Relaxed structures from a DFT study of an O vacancy near the interface of Al2O3 on Si(001)

They can include metastable forms and reference structures, such as a clean host or a free molecule. Learned potentials proposed many of the starting structures, and made any amorphous part.

A periodic cell (Al54H4O92Si104, charge +2), relaxed in r2SCAN:
254
Lattice="10.8885 0 0 0 10.8885 0 0.0498 0.3116 31.9149" pbc="T T T"
O 4.111 7.078 0.068
Si 6.059 10.443 0.504
Si 8.403 2.577 0.578
Si 0.234 5.403 0.579
Si 5.174 5.924 0.585
Si 7.788 8.774 0.614
Si 10.736 0.449 0.698
Si 2.615 3.252 0.653
Si 3.125 8.263 0.653
Si 1.473 7 1.814
Si 6.88 6.989 1.839
Si 6.909 1.337 1.862
Si 1.471 1.603 1.924
Si 9.636 4.145 1.886
Si 9.544 9.69 1.872
Si 4.13 4.369 2.004
Si 4.361 9.681 1.979
Si 5.549 2.838 3.146
Si 2.897 0.181 3.192
Si 8.274 5.596 3.151
Si 0.088 8.323 3.167
Si 8.262 0.127 3.346
Si 0.074 2.862 3.34
Si 2.746 5.672 3.336
Si 5.594 8.272 3.361
Si 6.913 4.216 4.519
Si 1.479 9.69 4.521
Si 4.207 1.531 4.588
Si 9.625 6.952 4.553
Si 9.627 1.486 4.672
Si 1.438 4.25 4.66
Si 4.174 6.96 4.671
Si 6.937 9.634 4.698
Si 5.559 5.551 5.935
Si 0.136 0.116 5.951
Si 5.547 0.15 5.972
Si 2.832 2.865 5.96
Si 8.25 2.88 5.95
Si 0.074 5.61 5.974
Si 2.808 8.344 5.955
Si 8.306 8.271 5.996
Si 1.48 1.481 7.317
Si 6.918 1.505 7.326
Si 4.207 4.206 7.308
Si 9.616 4.224 7.319
Si 6.918 6.904 7.319
Si 1.468 6.96 7.317
Si 9.677 9.647 7.319
Si 4.178 9.672 7.323
Si 2.849 5.576 8.648
Si 2.822 0.118 8.69
Si 8.303 0.123 8.655
Si 0.097 2.842 8.657
Si 5.551 2.855 8.677
Si 8.272 5.56 8.693
Si 0.124 8.303 8.691
Si 5.551 8.287 8.655
Si 4.204 1.469 10.011
Si 9.644 1.473 10.048
Si 1.481 4.202 9.991
Si 6.914 4.2 10.046
Si 4.209 6.917 10.033
Si 9.647 6.938 10.02
Si 6.942 9.638 10.003
Si 1.472 9.642 10.071
Si 5.592 0.123 11.346
Si 2.829 2.816 11.338
Si 0.136 5.579 11.341
Si 8.252 2.818 11.396
Si 5.596 5.585 11.411
Si 2.84 8.254 11.397
Si 8.279 8.269 11.385
Si 0.102 10.994 11.434
Si 1.504 1.473 12.749
Si 4.217 4.155 12.66
Si 9.629 4.241 12.654
Si 4.268 9.616 12.671
Si 6.904 1.447 12.788
Si 1.48 6.885 12.766
Si 6.971 6.93 12.816
Si 9.602 9.609 12.781
Si 0.07 2.896 13.981
Si 2.894 5.463 14.03
Si 2.933 10.942 14.026
Si 5.524 2.847 14.103
Si 0.082 8.233 14.12
Si 5.59 8.329 14.124
Si 8.36 5.533 14.151
Si 8.214 10.94 14.172
Si 9.643 1.506 15.334
Si 4.248 6.851 15.341
Si 1.54 9.598 15.346
Si 1.489 4.137 15.377
Si 4.164 1.472 15.485
Si 6.934 4.159 15.461
Si 9.685 6.883 15.606
Si 6.85 9.641 15.676
Si 0.566 0.531 16.386
Si 2.231 2.237 16.559
Si 2.731 8.043 16.623
Si 5.869 5.835 16.718
Si 8.165 2.617 16.756
Si 0.543 5.745 16.775
Si 8.118 8.071 16.94
Si 5.681 0.464 16.97
O 1.609 6.946 17.184
O 6.978 6.919 17.298
O 7.117 1.362 17.372
H 0.206 0.299 17.82
O 3.6 8.646 17.836
H 5.255 5.245 17.948
O 8.778 3.298 18.083
O 2.249 2.315 18.232
O 0.396 5.017 18.261
O 8.787 8.68 18.276
O 5.231 0.556 18.618
Al 7.105 0.871 19.226
Al 1.057 3.585 19.241
Al 1.682 0.8 19.264
O 1.499 9.984 19.363
Al 3.666 8.2 19.489
O 8.842 0.587 19.566
O 2.466 4.649 19.616
O 0.447 1.99 19.721
Al 8.178 3.683 19.663
O 5.297 7.357 19.748
O 7.854 5.453 19.796
Al 1.086 6.002 19.809
Al 8.707 9.598 19.765
O 6.942 10.034 19.846
O 6.851 2.498 19.895
O 2.184 7.428 20.071
Al 6.16 5.887 20.158
O 10.611 7.13 20.154
Al 4.516 0.252 20.266
O 5.246 4.412 20.278
Al 0.798 8.725 20.389
O 2.954 1.031 20.536
O 4.367 9.451 20.534
Al 9.917 1.509 20.605
O 0.313 4.623 20.702
Al 9.018 6.577 20.709
Al 6.089 8.727 20.714
Al 3.622 4.375 20.829
O 10.102 9.556 20.817
O 9.218 3.097 20.952
O 7.972 8.021 20.99
Al 5.793 2.868 21.311
O 5.641 0.933 21.547
O 4.004 2.948 21.863
O 6.108 6.322 21.892
O 10.622 0.833 22.03
Al 2.645 1.786 22.135
Al 10.175 4.249 22.135
O 3.204 5.474 22.189
O 8.903 5.601 22.227
O 1.267 9.096 22.16
O 6.89 3.753 22.392
O 6.241 9.139 22.454
Al 10.544 9.96 22.544
O 1.385 2.999 22.574
Al 4.6 6.409 22.778
Al 7.999 8.484 22.828
Al 6.482 10.913 22.922
Al 1.933 4.594 23.131
O 0.427 5.448 23.24
Al 7.209 5.511 23.162
O 9.804 8.298 23.207
O 8.187 10.347 23.223
O 2.072 0.658 23.335
O 3.928 7.934 23.283
O 9.723 2.91 23.472
Al 2.303 8.682 23.461
Al 0.255 1.652 23.594
Al 7.938 2.964 23.6
O 6.767 1.671 23.956
Al 10.716 6.971 24.021
O 7.501 7.186 23.994
O 5.387 5.506 24.073
O 10.547 10.826 24.255
O 5.487 10.581 24.406
Al 4.732 9.02 24.501
O 2.89 4.149 24.563
O 7.843 4.427 24.588
O 1.332 7.767 24.613
O 3.048 9.58 24.894
Al 8.933 10.576 24.852
Al 2.259 0.487 25.111
Al 5.364 1.311 25.069
Al 4.462 4.591 25.098
O 3.68 1.594 25.271
O 1.049 2.022 25.302
O 10.078 6.286 25.513
Al 7.273 7.717 25.701
O 8.305 9.173 25.733
Al 8.752 5.187 25.839
O 5.548 8.173 25.787
Al 2.078 3.279 25.972
O 8.474 0.767 26.193
Al 1.902 8.51 26.227
O 1.369 10.331 26.435
O 5.864 2.193 26.551
O 1.669 4.984 26.618
O 7.558 6.196 26.606
O 4.372 4.606 26.788
O 9.818 4.363 27.001
O 3.31 7.456 26.959
Al 0.17 5.863 27.072
O 0.685 7.635 27.235
Al 7.339 1.527 27.259
Al 3.072 5.764 27.409
Al 8.105 9.831 27.433
O 2.817 2.715 27.492
Al 5.053 8.133 27.585
Al 4.659 2.919 27.74
Al 0.34 10.956 27.748
O 7.13 8.398 27.81
O 9.841 9.825 27.954
Al 9.645 3.096 28.162
O 6.958 11.014 28.218
O 7.932 2.775 28.294
Al 7.491 6.718 28.335
O 10.535 1.594 28.407
O 4.574 9.547 28.4
O 5.562 6.652 28.511
Al 10.541 8.258 28.54
O 9.326 7.016 28.621
O 4.403 1.445 28.864
Al 2.651 1.653 28.893
O 0.484 5.492 28.891
O 1.754 11.038 28.911
O 5.537 3.839 29.014
O 3.165 5.296 29.163
Al 5.387 10.838 29.17
O 7.908 5.312 29.405
Al 7.187 3.739 29.643
Al 4.917 5.421 29.565
Al 9.712 5.565 29.73
O 9.987 3.642 29.811
Al 1.654 4.591 29.839
O 1.629 2.777 29.875
O 0.507 8.697 29.913
Al 10.852 2.091 30.226
Al 1.453 10.004 30.353
O 5.739 10.952 30.862
O 0.477 0.477 31.061
O 5.585 5.455 31.134
H 8.241 8.712 31.137
O 7.559 3.18 31.202
O 10.241 6.157 31.273
O 2.714 9.586 31.404
H 3.468 2.997 31.453
O 1.568 4.695 31.705
O 9.796 1.967 31.88

A periodic cell (Al54H4O92Si104), relaxed in r2SCAN:
254
Lattice="10.8885 0 0 0 10.8885 0 0.0498 0.3116 31.9149" pbc="T T T"
O 9.709 1.675 0.002
O 1.466 4.284 0.03
O 4.039 7.108 0.118
Si 0.24 5.317 0.543
Si 5.107 5.932 0.543
Si 6 10.432 0.51
Si 8.363 2.602 0.594
Si 7.74 8.769 0.636
Si 10.687 0.445 0.703
Si 2.568 3.21 0.685
Si 3.034 8.271 0.698
Si 1.395 6.972 1.817
Si 6.818 6.977 1.837
Si 6.869 1.336 1.861
Si 9.589 4.169 1.899
Si 9.496 9.691 1.89
Si 1.441 1.564 1.951
Si 4.111 4.346 1.988
Si 4.308 9.679 2.002
Si 2.851 0.166 3.23
Si 5.523 2.843 3.155
Si 8.221 5.596 3.165
Si 0.046 8.318 3.179
Si 0.032 2.857 3.334
Si 2.722 5.664 3.317
Si 8.217 0.131 3.355
Si 5.55 8.266 3.368
Si 6.879 4.213 4.54
Si 1.439 9.674 4.547
Si 4.174 1.535 4.599
Si 1.409 4.244 4.649
Si 9.579 6.953 4.564
Si 9.591 1.489 4.68
Si 4.131 6.95 4.676
Si 6.896 9.632 4.705
Si 5.521 5.551 5.949
Si 0.098 0.117 5.964
Si 5.513 0.152 5.983
Si 2.798 2.87 5.969
Si 8.222 2.882 5.968
Si 0.045 5.608 5.971
Si 2.775 8.333 5.974
Si 8.269 8.276 6.011
Si 1.448 1.484 7.328
Si 6.888 1.506 7.341
Si 4.172 4.209 7.324
Si 9.592 4.227 7.33
Si 6.883 6.906 7.332
Si 1.434 6.954 7.332
Si 4.146 9.671 7.336
Si 9.642 9.651 7.335
Si 2.794 0.123 8.703
Si 8.274 0.13 8.676
Si 0.072 2.848 8.674
Si 5.523 2.861 8.691
Si 2.819 5.579 8.669
Si 8.247 5.566 8.704
Si 0.096 8.307 8.704
Si 5.522 8.292 8.674
Si 4.177 1.476 10.026
Si 1.454 4.207 10.014
Si 9.62 6.944 10.035
Si 6.916 9.643 10.024
Si 9.62 1.482 10.068
Si 6.892 4.206 10.06
Si 4.181 6.923 10.052
Si 1.446 9.647 10.085
Si 5.568 0.134 11.363
Si 2.808 2.825 11.359
Si 8.23 2.829 11.419
Si 0.109 5.59 11.36
Si 5.578 5.593 11.427
Si 2.815 8.264 11.417
Si 8.261 8.279 11.407
Si 0.082 0.115 11.453
Si 4.203 4.163 12.679
Si 9.607 4.255 12.68
Si 4.244 9.63 12.688
Si 1.486 1.482 12.771
Si 6.882 1.455 12.809
Si 1.453 6.897 12.788
Si 6.952 6.94 12.837
Si 9.587 9.622 12.805
Si 0.054 2.908 14.001
Si 2.878 5.478 14.042
Si 5.506 2.854 14.13
Si 5.574 8.35 14.138
Si 2.92 10.957 14.053
Si 8.34 5.548 14.182
Si 0.069 8.253 14.153
Si 8.198 10.953 14.195
Si 4.229 6.877 15.346
Si 9.624 1.524 15.355
Si 1.484 4.145 15.39
Si 1.532 9.623 15.381
Si 4.154 1.478 15.522
Si 6.915 4.165 15.489
Si 9.662 6.908 15.636
Si 6.831 9.656 15.701
Si 0.536 0.546 16.419
Si 2.221 2.245 16.6
Si 5.827 5.84 16.726
Si 2.738 8.074 16.662
Si 8.152 2.629 16.797
Si 0.543 5.773 16.767
Si 5.687 0.482 17.022
Si 8.077 8.082 16.981
O 1.602 6.978 17.178
O 6.94 6.919 17.3
O 7.116 1.373 17.407
H 0.147 0.277 17.831
H 5.174 5.256 17.93
O 3.625 8.638 17.878
O 8.79 3.336 18.091
O 0.408 5.038 18.23
O 2.293 2.326 18.261
O 8.705 8.707 18.321
O 5.244 0.548 18.664
Al 1.71 0.831 19.32
Al 7.085 0.887 19.324
Al 1.032 3.629 19.267
O 1.517 10.016 19.349
O 8.818 0.597 19.602
O 2.446 4.694 19.635
Al 3.692 8.227 19.552
O 0.43 2.01 19.672
Al 8.201 3.718 19.689
O 7.872 5.49 19.812
Al 1.079 6.054 19.812
O 5.323 7.405 19.807
Al 8.671 9.602 19.84
O 6.847 2.562 19.863
O 6.917 10.044 19.98
O 2.186 7.471 20.09
Al 6.196 5.945 20.238
O 10.609 7.18 20.152
Al 4.55 0.266 20.342
O 5.272 4.483 20.269
Al 0.812 8.79 20.433
O 2.975 1.023 20.581
Al 9.932 1.516 20.619
O 0.226 4.671 20.613
O 4.369 9.471 20.63
Al 3.643 4.441 20.823
Al 9.043 6.584 20.758
O 10.114 9.587 20.803
Al 6.079 8.727 20.881
O 9.215 3.088 20.976
O 7.95 8.018 21.059
Al 5.813 2.911 21.306
O 5.748 0.984 21.539
O 4.038 2.975 21.769
O 10.708 0.87 22.013
O 6.11 6.349 21.96
Al 2.676 1.867 22.138
Al 10.256 4.292 22.135
O 3.243 5.501 22.198
O 8.919 5.582 22.237
O 1.266 9.197 22.184
O 1.424 3.094 22.428
O 6.913 3.685 22.437
Al 10.425 10.007 22.574
O 6.181 9.18 22.668
Al 4.607 6.402 22.903
Al 8.107 8.416 22.898
O 8.375 10.203 22.909
Al 6.661 10.996 22.915
Al 1.997 4.608 23.159
O 0.508 5.497 23.158
Al 7.174 5.484 23.247
O 3.944 7.975 23.223
O 9.895 8.223 23.177
O 2.137 0.832 23.419
Al 2.338 8.71 23.439
Al 8.128 2.964 23.542
O 9.902 3.035 23.451
Al 0.304 1.698 23.607
O 7.637 1.341 23.93
Al 10.801 6.955 24.009
O 7.563 7.149 24.021
O 5.405 5.473 24.13
O 10.47 10.944 24.25
Al 4.869 9.218 24.267
O 5.427 10.938 24.276
O 2.933 4.038 24.498
O 7.915 4.387 24.564
O 1.403 7.759 24.593
Al 8.765 10.916 24.713
Al 4.736 4.023 24.799
O 3.096 9.664 24.8
Al 5.057 1.596 25.091
Al 2.171 0.44 25.177
O 0.989 2.032 25.354
O 10.167 6.245 25.486
O 8.207 9.372 25.503
Al 7.306 7.808 25.689
O 5.594 8.365 25.651
O 3.415 1.548 25.828
Al 8.802 5.18 25.796
Al 2.254 3.142 25.945
Al 1.961 8.463 26.192
O 8.586 0.74 26.404
O 1.35 10.237 26.421
O 1.763 4.942 26.547
O 7.609 6.204 26.517
O 4.403 4.35 26.588
O 5.82 1.973 26.691
O 3.415 7.435 26.785
O 9.819 4.289 26.936
Al 0.25 5.799 27.008
Al 3.295 5.698 27.083
O 0.792 7.566 27.235
Al 7.311 1.446 27.345
Al 8.194 9.897 27.291
Al 5.063 8.152 27.417
O 7.288 8.383 27.61
Al 4.67 2.887 27.748
Al 0.317 10.918 27.704
O 2.628 2.928 27.812
O 9.888 9.734 27.899
Al 9.613 3.017 28.087
Al 7.572 6.702 28.232
O 7.901 2.742 28.312
O 7.013 10.922 28.313
O 10.556 1.556 28.408
O 5.637 6.675 28.355
O 4.615 9.481 28.381
O 9.423 6.91 28.537
Al 10.594 8.189 28.494
O 0.509 5.277 28.764
O 4.357 1.396 28.868
O 3.261 5.331 28.892
O 1.719 10.952 28.914
Al 2.626 1.551 28.989
O 5.542 3.838 29.01
Al 1.869 4.22 29.006
Al 5.398 10.788 29.15
O 7.917 5.321 29.368
Al 4.951 5.474 29.431
Al 7.207 3.75 29.629
Al 9.782 5.459 29.666
O 9.893 3.567 29.763
O 0.452 8.62 29.938
O 1.609 2.695 29.99
Al 10.808 2.095 30.23
Al 1.356 9.956 30.368
O 5.661 10.92 30.874
O 5.514 5.565 31.048
O 0.378 0.442 31.061
O 7.508 3.239 31.235
O 10.266 6.061 31.22
H 8.208 8.708 31.166
H 3.452 2.915 31.528
O 2.603 9.608 31.47

A periodic cell (Al54H4O92Si104, charge +1, net moment 1 μB), relaxed in r2SCAN:
254
Lattice="10.8885 0 0 0 10.8885 0 0.0498 0.3116 31.9149" pbc="T T T"
O 4.09 7.14 0.078
Si 0.251 5.41 0.521
Si 5.157 5.976 0.548
Si 6.044 10.448 0.496
Si 8.396 2.608 0.575
Si 2.62 3.28 0.61
Si 7.787 8.796 0.612
Si 10.719 0.46 0.674
Si 3.09 8.314 0.65
Si 6.898 1.358 1.847
Si 1.456 7.019 1.793
Si 6.869 7.013 1.827
Si 1.469 1.628 1.885
Si 9.65 4.171 1.864
Si 9.535 9.714 1.874
Si 4.128 4.401 1.969
Si 4.347 9.71 1.981
Si 5.542 2.868 3.126
Si 8.277 5.618 3.13
Si 2.887 0.219 3.18
Si 0.08 8.343 3.158
Si 8.25 0.153 3.338
Si 0.078 2.882 3.318
Si 2.744 5.696 3.311
Si 5.585 8.294 3.352
Si 6.914 4.24 4.502
Si 9.617 6.975 4.545
Si 1.475 9.716 4.509
Si 4.202 1.565 4.577
Si 1.438 4.273 4.642
Si 9.626 1.512 4.656
Si 4.166 6.981 4.659
Si 6.929 9.658 4.69
Si 0.131 0.141 5.941
Si 8.251 2.906 5.939
Si 5.558 5.575 5.923
Si 2.806 8.37 5.946
Si 5.541 0.179 5.962
Si 2.829 2.895 5.953
Si 0.073 5.633 5.96
Si 8.301 8.297 5.99
Si 1.477 1.507 7.309
Si 6.918 1.531 7.317
Si 4.207 4.234 7.303
Si 9.616 4.25 7.311
Si 6.914 6.929 7.313
Si 1.466 6.985 7.308
Si 4.176 9.698 7.317
Si 9.674 9.673 7.313
Si 2.849 5.605 8.644
Si 2.821 0.146 8.685
Si 8.302 0.151 8.653
Si 0.098 2.869 8.654
Si 5.552 2.882 8.671
Si 8.272 5.586 8.687
Si 0.123 8.329 8.684
Si 5.55 8.314 8.653
Si 4.204 1.497 10.008
Si 9.645 1.501 10.048
Si 1.483 4.23 9.991
Si 6.917 4.225 10.043
Si 4.208 6.944 10.034
Si 9.647 6.964 10.016
Si 6.944 9.664 10.004
Si 1.472 9.668 10.066
Si 5.593 0.151 11.344
Si 2.833 2.845 11.341
Si 0.134 5.607 11.341
Si 0.105 0.133 11.433
Si 8.252 2.846 11.4
Si 5.601 5.611 11.409
Si 2.838 8.283 11.398
Si 8.285 8.296 11.389
Si 4.229 4.18 12.665
Si 9.627 4.271 12.66
Si 4.268 9.648 12.671
Si 1.507 1.5 12.751
Si 6.904 1.471 12.793
Si 1.477 6.914 12.768
Si 6.975 6.954 12.819
Si 9.611 9.638 12.787
Si 0.068 2.921 13.983
Si 2.9 5.494 14.025
Si 2.941 10.976 14.034
Si 5.53 2.869 14.12
Si 0.089 8.265 14.134
Si 5.593 8.36 14.12
Si 8.36 5.559 14.165
Si 8.217 10.966 14.178
Si 9.64 1.536 15.344
Si 4.251 6.887 15.336
Si 1.498 4.162 15.365
Si 1.558 9.631 15.358
Si 4.169 1.497 15.51
Si 6.943 4.175 15.484
Si 9.68 6.92 15.618
Si 6.849 9.664 15.68
Si 0.563 0.556 16.388
Si 2.227 2.265 16.575
Si 2.756 8.081 16.647
Si 0.56 5.783 16.748
Si 5.847 5.846 16.718
Si 8.169 2.63 16.798
Si 5.694 0.482 16.997
Si 8.091 8.087 16.963
O 1.616 6.989 17.153
O 6.955 6.928 17.297
O 7.119 1.378 17.399
H 0.193 0.3 17.812
H 5.201 5.26 17.929
O 3.623 8.637 17.882
O 8.806 3.308 18.113
O 2.241 2.342 18.241
O 0.431 5.048 18.214
O 8.712 8.706 18.309
O 5.25 0.532 18.646
Al 1 3.609 19.247
Al 1.674 0.813 19.279
Al 7.079 0.871 19.298
O 1.485 9.998 19.356
Al 3.666 8.2 19.548
O 8.809 0.577 19.579
O 0.411 1.994 19.694
Al 8.2 3.685 19.704
O 2.4 4.655 19.699
O 7.847 5.448 19.83
Al 1.044 6.029 19.816
O 5.293 7.363 19.825
Al 8.663 9.589 19.824
O 6.838 2.534 19.877
O 6.911 10.03 19.989
O 2.16 7.444 20.086
Al 6.165 5.896 20.234
O 10.583 7.162 20.168
Al 4.528 0.246 20.311
O 5.233 4.433 20.291
Al 0.782 8.765 20.428
O 2.956 1.023 20.535
Al 9.907 1.485 20.62
O 0.132 4.652 20.578
O 4.354 9.453 20.612
Al 9.023 6.542 20.769
O 10.086 9.566 20.811
Al 3.609 4.386 20.863
Al 6.063 8.702 20.859
O 9.172 3.04 21.026
O 7.924 7.978 21.065
Al 5.789 2.876 21.308
O 5.708 0.956 21.541
O 4.016 2.926 21.831
O 10.655 0.843 22.026
O 6.106 6.289 21.963
Al 2.611 1.836 22.098
Al 10.259 4.252 22.143
O 3.236 5.458 22.235
O 1.235 9.16 22.184
O 8.898 5.54 22.264
O 1.399 3.103 22.417
O 6.85 3.643 22.489
Al 10.401 9.974 22.575
O 6.147 9.143 22.655
Al 4.606 6.372 22.886
Al 8.08 8.388 22.895
O 8.337 10.185 22.911
Al 6.644 10.957 22.873
Al 1.992 4.58 23.192
O 0.503 5.472 23.166
O 3.92 7.927 23.204
O 9.865 8.201 23.185
Al 7.176 5.46 23.252
O 2.042 0.807 23.372
Al 2.315 8.66 23.424
Al 8.124 2.948 23.537
O 9.894 3.01 23.484
Al 0.26 1.646 23.618
O 7.561 1.341 23.925
Al 10.775 6.931 24.013
O 7.532 7.133 24.035
O 5.401 5.471 24.148
Al 4.845 9.167 24.234
O 5.446 10.885 24.269
O 10.423 10.911 24.261
O 2.949 3.983 24.538
O 7.885 4.353 24.598
O 1.385 7.73 24.598
O 3.087 9.651 24.736
Al 8.713 10.905 24.703
Al 4.659 4.192 24.974
Al 2.156 0.389 25.118
Al 5.085 1.451 25.151
O 0.963 1.973 25.372
O 10.131 6.229 25.484
O 8.143 9.379 25.498
O 3.439 1.509 25.619
O 5.523 8.327 25.649
Al 7.252 7.81 25.7
Al 8.76 5.193 25.819
Al 2.174 3.117 25.973
Al 1.904 8.425 26.208
O 8.532 0.768 26.373
O 1.353 10.213 26.404
O 1.701 4.921 26.529
O 7.567 6.215 26.547
O 5.811 2.096 26.635
O 4.417 4.483 26.692
O 3.334 7.404 26.869
O 9.794 4.352 27.002
Al 0.222 5.777 27.027
Al 3.147 5.67 27.244
O 0.705 7.558 27.22
Al 7.295 1.501 27.336
Al 8.147 9.922 27.277
Al 4.994 8.148 27.429
O 2.771 2.813 27.649
O 7.225 8.414 27.6
Al 0.314 10.948 27.671
Al 4.628 2.929 27.794
O 9.859 9.779 27.869
Al 9.609 3.062 28.13
O 7.892 2.775 28.328
Al 7.512 6.748 28.258
O 6.955 10.966 28.265
O 10.522 1.577 28.403
O 5.592 6.711 28.415
O 4.571 9.511 28.361
Al 10.548 8.232 28.486
O 9.322 7.017 28.619
O 4.381 1.423 28.908
Al 2.63 1.636 28.937
O 0.482 5.431 28.856
O 1.721 11.028 28.872
O 5.519 3.866 29.038
O 3.19 5.321 29.064
Al 5.371 10.8 29.152
O 7.884 5.339 29.372
Al 4.93 5.494 29.484
Al 7.176 3.773 29.646
Al 9.705 5.548 29.68
O 9.934 3.621 29.788
Al 1.704 4.57 29.756
O 1.607 2.755 29.947
O 0.498 8.667 29.88
Al 10.819 2.091 30.198
Al 1.409 9.998 30.312
O 5.698 10.905 30.861
O 0.422 0.462 31.036
O 5.558 5.558 31.076
H 8.249 8.731 31.141
O 7.526 3.251 31.231
O 10.233 6.141 31.234
H 3.507 3.019 31.44
O 2.655 9.634 31.411
O 1.602 4.732 31.659
O 9.771 1.979 31.88
